Relaxed surfaces of YRhSi (Pnma)

Miller indices refer to the conventional cell with roughly a = 6.9 Å, b = 4.2 Å, c = 7.4 Å. A slab's termination, or an adsorbate's site, needn't be the most stable one. Unless it was free, the lattice is the bulk crystal's, which may come from another functional.

A (210) slab (16 Rh, 16 Si and 16 Y atoms), relaxed in r2SCAN:
48
Lattice="7.3999 0 0 0 10.9125 0 0 0 25.1594" pbc="T T F"
Si 4.521 4.25 7.753
Si 6.579 9.706 7.753
Y 5.183 1.381 7.929
Y 5.917 6.837 7.929
Rh 6.777 3.841 8.639
Rh 4.323 9.297 8.639
Rh 0.515 0.485 8.945
Rh 3.185 5.941 8.945
Y 2.113 3.006 9.075
Y 1.587 8.463 9.075
Si 2.93 0.148 9.492
Si 0.77 5.605 9.492
Si 6.684 2.118 10.282
Si 4.416 7.574 10.282
Y 5.047 4.609 10.611
Y 6.053 10.065 10.611
Rh 4.215 1.51 11.1
Rh 6.885 6.966 11.1
Rh 0.509 3.998 11.394
Rh 3.191 9.454 11.394
Y 1.417 0.797 11.929
Y 2.283 6.253 11.929
Si 2.905 3.296 12.165
Si 0.795 8.753 12.165
Si 6.605 5.438 12.995
Si 4.495 10.894 12.995
Y 5.983 2.481 13.23
Y 5.117 7.937 13.23
Rh 4.209 4.737 13.766
Rh 6.891 10.193 13.766
Rh 3.185 1.768 14.059
Rh 0.515 7.225 14.059
Y 1.347 4.125 14.548
Y 2.353 9.582 14.548
Si 0.716 1.16 14.878
Si 2.984 6.617 14.878
Si 4.47 3.13 15.668
Si 6.63 8.586 15.668
Y 5.287 0.272 16.085
Y 5.813 5.728 16.085
Rh 6.885 2.793 16.215
Rh 4.215 8.249 16.215
Rh 3.077 4.893 16.521
Rh 0.623 10.349 16.521
Y 2.217 1.897 17.231
Y 1.483 7.353 17.231
Si 0.821 4.485 17.407
Si 2.879 9.941 17.407

A (210) slab with H2O added as an adsorbate (2 H, 1 O, 16 Rh, 16 Si and 16 Y atoms), relaxed in r2SCAN with the first 24 atoms held:
51
Lattice="7.3999 0 0 0 10.9125 0 0 0 25.1594" pbc="T T F"
Si 4.521 4.25 6.503
Si 6.579 9.706 6.503
Y 5.183 1.381 6.679
Y 5.917 6.837 6.679
Rh 6.777 3.841 7.389
Rh 4.323 9.297 7.389
Rh 0.515 0.485 7.695
Rh 3.185 5.941 7.695
Y 2.113 3.006 7.825
Y 1.587 8.463 7.825
Si 2.93 0.148 8.242
Si 0.77 5.605 8.242
Si 6.684 2.118 9.032
Si 4.416 7.574 9.032
Y 5.047 4.609 9.361
Y 6.053 10.065 9.361
Rh 4.215 1.51 9.85
Rh 6.885 6.966 9.85
Rh 0.509 3.998 10.144
Rh 3.191 9.454 10.144
Y 1.417 0.797 10.679
Y 2.283 6.253 10.679
Si 2.905 3.296 10.915
Si 0.795 8.753 10.915
Si 6.607 5.439 11.742
Si 4.492 10.892 11.746
Y 5.984 2.482 11.98
Y 5.109 7.935 11.984
Rh 4.202 4.734 12.511
Rh 6.898 10.189 12.516
Rh 3.187 1.767 12.807
Rh 0.516 7.223 12.809
Y 1.35 4.126 13.297
Y 2.353 9.576 13.306
Si 0.715 1.164 13.621
Si 2.974 6.618 13.649
Si 4.46 3.13 14.416
Si 6.632 8.586 14.415
Y 5.283 0.271 14.827
Y 5.821 5.716 14.808
Rh 6.879 2.79 14.96
Rh 4.22 8.236 14.98
Rh 3.074 4.897 15.281
Rh 0.621 10.357 15.274
Y 2.223 1.884 15.977
Y 1.45 7.355 16.071
Si 0.825 4.462 16.155
Si 2.897 9.941 16.154
H 0.501 9.101 17.905
O 0.399 8.149 18.098
H 6.846 8.001 18.153

A (210) slab with NH3 added as an adsorbate (3 H, 1 N, 16 Rh, 16 Si and 16 Y atoms), relaxed in r2SCAN with the first 24 atoms held:
52
Lattice="7.3999 0 0 0 10.9125 0 0 0 25.1594" pbc="T T F"
Si 4.521 4.25 6.503
Si 6.579 9.706 6.503
Y 5.183 1.381 6.679
Y 5.917 6.837 6.679
Rh 6.777 3.841 7.389
Rh 4.323 9.297 7.389
Rh 0.515 0.485 7.695
Rh 3.185 5.941 7.695
Y 2.113 3.006 7.825
Y 1.587 8.463 7.825
Si 2.93 0.148 8.242
Si 0.77 5.605 8.242
Si 6.684 2.118 9.032
Si 4.416 7.574 9.032
Y 5.047 4.609 9.361
Y 6.053 10.065 9.361
Rh 4.215 1.51 9.85
Rh 6.885 6.966 9.85
Rh 0.509 3.998 10.144
Rh 3.191 9.454 10.144
Y 1.417 0.797 10.679
Y 2.283 6.253 10.679
Si 2.905 3.296 10.915
Si 0.795 8.753 10.915
Si 6.608 5.439 11.741
Si 4.492 10.892 11.746
Y 5.983 2.482 11.981
Y 5.107 7.933 11.983
Rh 4.202 4.734 12.512
Rh 6.894 10.187 12.514
Rh 3.185 1.766 12.808
Rh 0.515 7.225 12.807
Y 1.351 4.125 13.299
Y 2.354 9.578 13.311
Si 0.711 1.16 13.62
Si 2.975 6.619 13.649
Si 4.457 3.131 14.417
Si 6.627 8.584 14.413
Y 5.285 0.27 14.826
Y 5.828 5.711 14.804
Rh 6.875 2.788 14.961
Rh 4.225 8.228 14.985
Rh 3.078 4.903 15.284
Rh 0.621 10.35 15.27
Y 2.227 1.872 15.964
Y 1.439 7.362 16.066
Si 0.835 4.449 16.161
Si 2.902 9.93 16.164
H 6.787 8.155 17.967
N 0.303 7.805 18.244
H 0.753 8.553 18.76
H 0.151 7.023 18.873
